Relaxed structures: amorphous Si58B33Ti9 oxide

A learned potential made each cell by melting and quenching, and DFT then relaxed it at 0 K.

A cell of the glass, with its volume free (B12O66Si21Ti3), relaxed in r2SCAN+rVV10:
102
Lattice="11.3768 0 0 0 11.3768 0 0 0 11.3768" pbc="T T T"
O 10.652 3.554 0.171
B 4.711 4.435 0.43
O 1.216 8.679 0.61
Si 2.306 9.891 0.572
O 5.989 4.327 0.906
Si 9.472 4.44 0.861
O 3.648 4.81 1.204
Si 4.847 8.362 1.151
O 8.193 3.543 1.276
O 6.293 9.079 1.345
O 1.927 11.087 1.54
B 6.876 3.596 1.642
O 3.603 9.359 1.561
O 7.531 0.418 1.958
O 4.671 7.02 2.017
O 1.999 6.698 2.132
Si 0.957 7.948 2.058
O 10.821 7.449 2.23
O 10.058 5.035 2.252
Si 3.435 5.984 2.3
B 7.183 9.049 2.383
O 8.41 9.665 2.369
B 8.546 11.016 2.486
O 6.451 2.888 2.741
O 4.65 0.631 3.003
Ti 6.41 1.119 3.148
O 9.587 0.192 3.165
Si 10.052 6.378 3.163
O 1.218 9.042 3.23
Ti 2.546 10.266 3.184
O 8.516 6.795 3.366
O 6.791 8.385 3.516
O 3.519 5.414 3.801
B 7.351 7.217 3.924
O 3.578 2.808 3.992
O 2.324 0.442 4.089
B 9.937 1.013 4.193
Si 3.705 1.23 4.221
O 3.699 9.265 4.248
O 10.749 6.243 4.633
O 6.729 0.187 4.707
O 11.21 0.901 4.68
O 9.093 1.92 4.778
Si 3.853 4.185 4.776
O 6.655 6.485 4.823
O 7.959 4.149 5.056
O 5.376 4.266 5.287
B 4.175 8.87 5.443
O 4.432 0.866 5.641
Si 6.735 5.059 5.568
Si 8.753 3.03 5.921
B 11.021 6.817 5.86
Si 5.663 11.187 5.893
O 11.168 8.175 6.007
O 5.158 9.642 6.038
Si 0.225 0.383 6.136
O 2.935 4.142 6.094
O 3.697 7.744 6.118
O 1.612 10.906 6.349
O 10.46 10.666 6.595
O 9.954 3.793 6.694
O 11.159 6.05 6.996
O 7.837 2.373 7.091
O 6.996 5.355 7.131
O 0.364 1.616 7.2
Si 10.954 9.234 7.235
O 6.353 0.059 7.316
O 7.71 7.87 7.524
Si 3.179 4.258 7.686
Si 3.77 7.22 7.659
B 1.651 10.66 7.724
Si 10.409 4.877 7.81
O 2.92 5.858 7.963
Si 6.842 6.634 8.105
O 5.287 6.98 8.138
O 4.706 3.933 8.155
O 9.811 8.685 8.221
B 8.452 8.808 8.192
O 0.899 9.593 8.154
O 2.322 3.055 8.349
O 2.161 0.291 8.515
Si 1.394 1.741 8.477
O 3.295 8.43 8.623
O 9.2 5.508 8.69
O 7.873 9.85 8.832
Si 6.598 10.837 8.791
Ti 7.68 2.286 8.908
O 11.316 4.188 8.963
O 5.276 10.106 9.323
B 5.251 3.898 9.409
O 6.565 3.549 9.546
O 7.01 0.769 9.645
O 9.331 2.552 9.556
O 7.303 6.367 9.659
Si 4.066 9.181 9.816
O 0.536 1.869 9.857
B 8.529 5.775 9.863
Si 10.81 3.041 10.022
O 4.449 4.212 10.478
O 2.95 10.127 10.515
O 4.619 8.128 10.938
O 9.002 5.542 11.124

A cell of the glass, with its volume free (B12O66Si21Ti3), relaxed in r2SCAN+rVV10:
102
Lattice="11.2189 0 0 0 11.2189 0 0 0 11.2189" pbc="T T T"
O 6.83 8.623 0.088
O 3.741 2.78 0.524
O 1.391 4.005 0.458
O 6.341 3.848 0.557
O 3.575 8.152 0.637
Si 0.012 9.529 0.582
O 10.717 11.072 0.683
Si 2.149 2.596 0.785
Si 6.875 7.209 0.847
O 3.897 5.645 1.234
Ti 4.739 4.033 1.375
O 9.514 4.113 1.534
O 8.12 6.648 1.627
Si 3.953 7.142 1.817
O 0.602 9.067 1.986
O 5.63 7.434 2.107
O 2.093 2.264 2.355
O 10.658 7.054 2.585
O 8.16 2.271 2.87
O 10.799 2.328 2.939
Si 9.469 3.232 2.893
B 0.1 8.261 3.044
O 5.077 4.138 3.144
Ti 8.981 7.409 3.096
O 7.587 8.751 3.113
O 5.116 9.832 3.185
O 3.363 7.464 3.256
Si 6.069 8.541 3.433
B 5.389 11.133 3.515
O 4.381 0.844 3.605
Si 1.057 2.473 3.564
O 10.059 8.969 3.672
O 6.681 0.282 3.758
O 0.982 8.056 4.118
Si 7.446 1.655 4.181
O 1.271 3.946 4.162
O 9.38 4.068 4.27
O 10.685 11.118 4.389
B 9.885 10.007 4.518
O 1.357 1.298 4.649
O 8.698 6.507 4.623
Si 2.403 7.591 4.592
Si 5.133 3.636 4.677
B 3.979 1.382 4.805
O 6.411 2.681 4.846
O 5.699 7.847 4.835
B 0.709 0.109 4.885
O 3.804 2.737 4.961
O 8.529 1.354 5.329
Si 9.507 5.295 5.317
O 2.393 6.102 5.252
Si 1.296 4.925 5.447
O 8.898 9.986 5.468
O 11.065 5.608 5.596
O 1.279 10.351 5.615
O 2.928 8.666 5.727
O 5.261 4.778 5.784
O 3.949 0.57 5.884
B 2.331 9.79 6.264
Si 8.649 0.119 6.356
Si 5.759 7.883 6.464
O 1.636 4.017 6.73
O 8.846 5.061 6.785
O 7.242 7.4 6.957
O 5.524 9.38 6.995
O 4.699 6.849 7.13
O 7.291 0.051 7.211
O 9.894 0.391 7.342
Si 5.034 5.265 7.322
Si 3.522 0.559 7.46
O 2.692 10.366 7.48
O 2.787 1.928 7.929
Si 2.5 3.539 7.996
O 3.888 4.381 8.029
Ti 7.957 6.105 7.959
Si 6.093 10.531 7.976
O 6.392 5.172 8.222
O 4.89 0.352 8.309
B 10.236 10.941 8.486
O 9.806 9.653 8.673
O 8.959 7.147 9.137
O 0.348 7.769 9.196
O 1.667 3.916 9.324
O 11.002 0.422 9.363
O 6.704 9.95 9.373
Si 10.033 8.277 9.536
O 2.673 7.87 9.661
B 1.405 8.348 9.843
O 4.87 8.609 9.901
B 6.125 9.06 10.216
O 10.81 4.625 10.315
B 0.902 4.222 10.404
O 8.257 4.433 10.494
B 3.706 8.208 10.481
O 1.228 9.409 10.704
Si 11.052 1.031 10.849
O 9.982 2.257 10.972
O 6.506 6.052 10.99
O 1.375 1.499 11.106
B 7.056 4.762 11.076
O 10.019 8.631 11.139
Si 9.644 3.849 11.155

A cell of the glass, with its volume free (B12O66Si21Ti3), relaxed in r2SCAN+rVV10:
102
Lattice="11.2682 0 0 0 11.2682 0 0 0 11.2682" pbc="T T T"
O 9.924 0.703 0.103
O 0.931 10.528 0.126
O 6.001 10.833 0.081
Si 3.434 3.899 0.247
O 0.802 2.001 0.429
O 11.026 4.625 0.428
O 9.327 6.725 0.553
O 0.614 7.284 0.589
Si 0.146 0.53 0.722
O 8.221 9.142 0.809
Si 8.639 1.256 0.924
Si 4.662 11.259 0.899
Si 10.788 6.168 1.001
O 4.503 7.329 1.017
Si 0.686 3.472 1.134
O 4.624 3.394 1.226
O 2.15 4.102 1.185
O 3.978 9.915 1.445
O 8.142 0.039 1.86
O 8.981 2.516 1.877
B 8.096 9.944 1.9
O 5.071 0.967 2.133
Si 4.203 8.461 2.102
O 11.238 0.254 2.312
Si 4.651 2.476 2.571
O 0.155 3.191 2.636
O 10.722 5.926 2.613
O 2.889 8.141 3.004
O 5.471 8.483 3.096
O 7.885 9.412 3.143
O 3.139 2.441 3.205
Si 9.906 2.934 3.152
B 9.647 5.614 3.394
O 5.772 3.051 3.615
O 9.358 4.319 3.786
O 8.836 6.625 3.806
Si 11.112 0.479 3.899
Si 6.592 9.125 4.049
O 10.051 1.693 4.197
O 1.316 0.826 4.464
O 10.502 10.377 4.53
Si 2.607 1.798 4.599
B 5.651 4.027 4.579
Si 2.986 8.145 4.625
O 4.432 4.615 4.694
O 5.991 10.467 4.743
O 3.876 0.902 5.041
O 3.956 6.905 5.037
O 3.59 9.554 5.134
Si 8.498 7.281 5.232
O 7.076 8.056 5.177
B 3.701 5.592 5.28
O 1.547 7.994 5.343
O 6.666 4.381 5.41
B 10.433 9.471 5.521
Si 4.572 10.785 5.458
O 9.637 8.386 5.598
O 2.225 2.915 5.697
O 2.641 5.255 6.078
B 1.959 4.093 6.319
O 8.506 6.073 6.315
O 0.012 9.643 6.644
Si 7.541 4.799 6.698
O 4.819 10.958 7.027
O 8.395 3.481 7.096
O 0.941 4.156 7.249
Ti 1.408 8.11 7.173
O 0.783 6.538 7.648
O 3.104 8.22 7.739
O 8.563 1.244 7.896
B 8.934 2.555 7.948
B 0.46 5.238 7.939
O 6.709 5.332 7.992
B 11.05 9.95 8.004
O 10.091 10.78 8.379
Si 4.534 0.048 8.545
B 8.898 0.122 8.613
O 0.733 9.286 8.716
O 3.239 0.982 8.874
O 9.867 2.938 8.878
O 10.844 5.128 8.964
O 5.779 0.919 9.138
Si 3.703 8.465 9.244
B 9.843 4.257 9.266
O 4.414 9.906 9.31
O 8.013 10.84 9.502
Ti 7.364 5.9 9.624
O 4.825 7.356 9.627
O 7.929 7.622 9.832
O 8.715 4.748 9.851
B 3.306 1.551 10.135
Si 6.834 0.419 10.249
O 3.147 2.888 10.274
O 2.512 8.35 10.31
O 10.231 8.781 10.439
O 3.703 5.309 10.813
Ti 0.773 8.805 10.759
O 6.247 5.713 11.029
Si 4.809 6.453 10.98
Si 8.908 8.105 11.041
O 7.524 1.644 11.074
O 3.614 0.777 11.227
